Relaxed structures: Fm-3m Al(100) on Fm-3m NaH(100)

13 cells of Al(100) on 9 of NaH(100), with [05-1] along [011]; the film is strained by −0.4% and −0.4% in the plane and +0.6% along its normal. The learned potential PET-MAD placed the film on the substrate, for up to three pairs of terminations. DFT then relaxed up to 6 Å on each side of the interface, with the rest of the substrate held and the rest of the film rigid, and the same atoms of each slab alone.

The interface (Al78H72Na72), relaxed in r2SCAN+rVV10:
222
Lattice="10.0954 0 0 0 10.0954 0 0 0 43.2" pbc="T T F"
H 3.363 0.004 6.672
H 6.728 0.004 6.672
H 10.094 0.004 6.672
Na 1.685 1.683 6.693
Na 5.05 1.683 6.693
Na 8.415 1.683 6.693
H 3.363 3.369 6.672
H 6.728 3.369 6.672
H 10.094 3.369 6.672
Na 1.685 5.048 6.693
Na 5.05 5.048 6.693
Na 8.415 5.048 6.693
H 3.363 6.734 6.672
H 6.728 6.734 6.672
H 10.094 6.734 6.672
Na 1.685 8.413 6.693
Na 5.05 8.413 6.693
Na 8.415 8.413 6.693
Na 0.01 0.007 9.062
Na 3.375 0.007 9.062
Na 6.74 0.007 9.062
H 1.685 1.69 9.068
H 5.051 1.69 9.068
H 8.416 1.69 9.068
Na 0.01 3.372 9.062
Na 3.375 3.372 9.062
Na 6.74 3.372 9.062
H 1.685 5.055 9.068
H 5.051 5.055 9.068
H 8.416 5.055 9.068
Na 0.01 6.737 9.062
Na 3.375 6.737 9.062
Na 6.74 6.737 9.062
H 1.685 8.42 9.068
H 5.051 8.42 9.068
H 8.416 8.42 9.068
H 0 0 11.436
H 3.365 0 11.436
H 6.73 0 11.436
Na 1.683 1.683 11.436
Na 5.048 1.683 11.436
Na 8.413 1.683 11.436
H 0 3.365 11.436
H 3.365 3.365 11.436
H 6.73 3.365 11.436
Na 1.683 5.048 11.436
Na 5.048 5.048 11.436
Na 8.413 5.048 11.436
H 0 6.73 11.436
H 3.365 6.73 11.436
H 6.73 6.73 11.436
Na 1.683 8.413 11.436
Na 5.048 8.413 11.436
Na 8.413 8.413 11.436
Na 0 0 13.816
Na 3.365 0 13.816
Na 6.73 0 13.816
H 1.683 1.683 13.816
H 5.048 1.683 13.816
H 8.413 1.683 13.816
Na 0 3.365 13.816
Na 3.365 3.365 13.816
Na 6.73 3.365 13.816
H 1.683 5.048 13.816
H 5.048 5.048 13.816
H 8.413 5.048 13.816
Na 0 6.73 13.816
Na 3.365 6.73 13.816
Na 6.73 6.73 13.816
H 1.683 8.413 13.816
H 5.048 8.413 13.816
H 8.413 8.413 13.816
H 0 0 16.195
H 3.365 0 16.195
H 6.73 0 16.195
Na 1.683 1.683 16.195
Na 5.048 1.683 16.195
Na 8.413 1.683 16.195
H 0 3.365 16.195
H 3.365 3.365 16.195
H 6.73 3.365 16.195
Na 1.683 5.048 16.195
Na 5.048 5.048 16.195
Na 8.413 5.048 16.195
H 0 6.73 16.195
H 3.365 6.73 16.195
H 6.73 6.73 16.195
Na 1.683 8.413 16.195
Na 5.048 8.413 16.195
Na 8.413 8.413 16.195
Na 0 0 18.575
Na 3.365 0 18.575
Na 6.73 0 18.575
H 1.683 1.683 18.575
H 5.048 1.683 18.575
H 8.413 1.683 18.575
Na 0 3.365 18.575
Na 3.365 3.365 18.575
Na 6.73 3.365 18.575
H 1.683 5.048 18.575
H 5.048 5.048 18.575
H 8.413 5.048 18.575
Na 0 6.73 18.575
Na 3.365 6.73 18.575
Na 6.73 6.73 18.575
H 1.683 8.413 18.575
H 5.048 8.413 18.575
H 8.413 8.413 18.575
H 6.731 -0.001 20.917
H 10.089 0.002 20.889
Na 1.677 1.652 20.939
Na 5.024 1.659 20.949
Na 5.033 5.045 20.876
Na 8.428 5.049 20.876
Na 1.691 8.443 20.939
Na 8.437 8.436 20.949
H 3.373 10.092 20.889
Na 8.429 1.666 20.959
H 3.4 3.402 20.955
H 10.052 3.408 20.962
Na 1.683 5.048 20.958
H 3.41 6.688 20.962
H 10.062 6.693 20.955
Na 5.033 8.428 20.959
H 6.724 3.458 21.067
H 6.738 6.637 21.067
H 1.668 1.648 23.171
H 5.015 1.67 23.196
H 8.422 1.727 23.213
H 1.685 5.048 23.212
H 1.699 8.447 23.171
H 5.04 8.366 23.215
H 8.447 8.423 23.197
Na 3.36 0.016 23.419
Na 0.065 3.259 23.417
Na 3.238 3.274 23.383
Na 0.129 6.821 23.381
Na 3.301 6.836 23.418
Na 0.008 10.079 23.419
Na 6.731 10.093 23.359
Na 6.675 3.148 23.46
Na 6.788 6.945 23.462
H 4.965 4.818 24.256
H 8.509 5.267 24.255
Al 4.853 4.699 26.038
Al 8.627 5.38 26.037
Al 5.571 0.756 26.488
Al 9.463 1.54 26.481
Al 3.263 2.362 26.521
Al 0.898 3.887 26.518
Al 2.487 6.191 26.52
Al 0.123 7.715 26.522
Al 4.019 8.537 26.48
Al 7.912 9.322 26.486
Al 1.694 10.086 26.501
Al 7.114 3.079 26.568
Al 6.368 7 26.569
Al 6.741 5.039 28.42
Al 3.636 0.383 28.485
Al 7.519 1.141 28.495
Al 1.293 1.936 28.482
Al 5.175 2.743 28.462
Al 9.068 3.514 28.453
Al 2.882 4.27 28.466
Al 0.504 5.807 28.466
Al 4.414 6.563 28.453
Al 8.307 7.335 28.462
Al 2.094 8.141 28.482
Al 5.963 8.937 28.495
Al 9.847 9.694 28.485
Al 5.572 0.778 30.477
Al 9.461 1.556 30.472
Al 3.248 2.325 30.482
Al 7.127 3.101 30.477
Al 0.925 3.876 30.47
Al 4.812 4.656 30.452
Al 8.671 5.421 30.452
Al 2.462 6.201 30.471
Al 6.355 6.977 30.478
Al 0.139 7.752 30.482
Al 4.021 8.521 30.472
Al 7.911 9.3 30.476
Al 1.693 10.086 30.482
Al 3.635 0.379 32.442
Al 7.518 1.156 32.442
Al 1.305 1.932 32.442
Al 5.188 2.709 32.442
Al 9.071 3.485 32.442
Al 2.858 4.262 32.442
Al 6.741 5.039 32.442
Al 0.529 5.815 32.442
Al 4.412 6.592 32.442
Al 8.294 7.368 32.442
Al 2.082 8.145 32.442
Al 5.965 8.921 32.442
Al 9.848 9.698 32.442
Al 5.576 0.767 34.463
Al 9.459 1.544 34.463
Al 3.247 2.321 34.463
Al 7.129 3.097 34.463
Al 0.917 3.874 34.463
Al 4.8 4.65 34.463
Al 8.683 5.427 34.463
Al 2.47 6.203 34.463
Al 6.353 6.98 34.463
Al 0.14 7.757 34.463
Al 4.023 8.533 34.463
Al 7.906 9.31 34.463
Al 1.693 10.086 34.463
Al 3.636 0.378 36.5
Al 7.519 1.154 36.5
Al 1.307 1.931 36.5
Al 5.19 2.707 36.5
Al 9.072 3.484 36.5
Al 2.86 4.26 36.5
Al 6.743 5.037 36.5
Al 0.53 5.814 36.5
Al 4.413 6.59 36.5
Al 8.296 7.367 36.5
Al 2.083 8.143 36.5
Al 5.966 8.92 36.5
Al 9.849 9.696 36.5

The strained slab of Fm-3m Al(100) alone (Al78), relaxed in r2SCAN+rVV10:
78
Lattice="10.0954 0 0 0 10.0954 0 0 0 24" pbc="T T F"
Al 5.578 0.765 7.052
Al 9.461 1.541 7.052
Al 3.249 2.318 7.052
Al 7.131 3.094 7.052
Al 0.919 3.871 7.052
Al 4.802 4.647 7.052
Al 8.685 5.424 7.052
Al 2.472 6.201 7.052
Al 6.355 6.977 7.052
Al 0.142 7.754 7.052
Al 4.025 8.53 7.052
Al 7.908 9.307 7.052
Al 1.696 10.083 7.052
Al 3.637 0.376 9.054
Al 7.52 1.153 9.054
Al 1.307 1.929 9.054
Al 5.19 2.706 9.054
Al 9.073 3.483 9.054
Al 2.86 4.259 9.054
Al 6.743 5.036 9.054
Al 0.531 5.812 9.054
Al 4.413 6.589 9.054
Al 8.296 7.365 9.054
Al 2.084 8.142 9.054
Al 5.967 8.919 9.054
Al 9.849 9.695 9.054
Al 5.578 0.765 11.045
Al 9.461 1.541 11.045
Al 3.248 2.318 11.045
Al 7.131 3.094 11.045
Al 0.919 3.871 11.045
Al 4.801 4.647 11.045
Al 8.684 5.424 11.045
Al 2.472 6.201 11.045
Al 6.355 6.977 11.045
Al 0.142 7.754 11.045
Al 4.025 8.53 11.045
Al 7.908 9.307 11.045
Al 1.695 10.083 11.045
Al 3.636 0.376 13.013
Al 7.519 1.153 13.013
Al 1.307 1.929 13.013
Al 5.189 2.706 13.013
Al 9.072 3.483 13.013
Al 2.86 4.259 13.013
Al 6.743 5.036 13.013
Al 0.53 5.812 13.013
Al 4.413 6.589 13.013
Al 8.296 7.365 13.013
Al 2.083 8.142 13.013
Al 5.966 8.919 13.013
Al 9.849 9.695 13.013
Al 5.578 0.765 15.033
Al 9.46 1.541 15.033
Al 3.248 2.318 15.033
Al 7.131 3.094 15.033
Al 0.918 3.871 15.033
Al 4.801 4.647 15.033
Al 8.684 5.424 15.033
Al 2.471 6.2 15.033
Al 6.354 6.977 15.033
Al 0.142 7.754 15.033
Al 4.024 8.53 15.033
Al 7.907 9.307 15.033
Al 1.695 10.083 15.033
Al 3.638 0.375 17.07
Al 7.521 1.151 17.07
Al 1.308 1.928 17.07
Al 5.191 2.704 17.07
Al 9.074 3.481 17.07
Al 2.861 4.258 17.07
Al 6.744 5.034 17.07
Al 0.531 5.811 17.07
Al 4.414 6.587 17.07
Al 8.297 7.364 17.07
Al 2.085 8.14 17.07
Al 5.967 8.917 17.07
Al 9.85 9.694 17.07
